Relaxed surfaces of TaGe (Cmcm)

Miller indices refer to the conventional cell with roughly a = 3.5 Å, b = 9.6 Å, c = 3.8 Å. A slab's termination, or an adsorbate's site, needn't be the most stable one. Unless it was free, the lattice is the bulk crystal's, which may come from another functional.

A (112) slab (14 Ge and 14 Ta atoms), relaxed in r2SCAN with the first 10 atoms held:
28
Lattice="4.9598 0 0 -2.2437 7.609 0 0 0 26.9845" pbc="T T F"
Ta 1.556 5.451 11.487
Ta 0.039 2.331 11.954
Ge 2.486 3.053 12.447
Ge -2.013 7.324 12.766
Ta 2.677 0.437 13.258
Ta -1.083 4.926 13.726
Ge 1.364 5.647 14.219
Ge 4.068 2.309 14.538
Ta 1.556 3.031 15.03
Ta -2.205 7.52 15.498
Ge -0.826 6.647 7.582
Ge 2.851 4.65 8.37
Ta 1.6 6.943 8.481
Ge 0.155 1.706 8.889
Ta 0.415 4.35 9.016
Ta 2.485 2.549 9.933
Ta -0.947 7.252 10.295
Ge 3.709 0.409 10.789
Ge -0.97 4.666 11.088
Ge 2.564 0.697 15.896
Ge 2.845 4.953 16.196
Ta 0.298 5.72 16.69
Ta 4.069 2.814 17.051
Ta 1.179 1.013 17.968
Ge 1.44 3.656 18.095
Ta 2.711 6.028 18.503
Ge 3.703 0.713 18.615
Ge 0.176 6.325 19.402
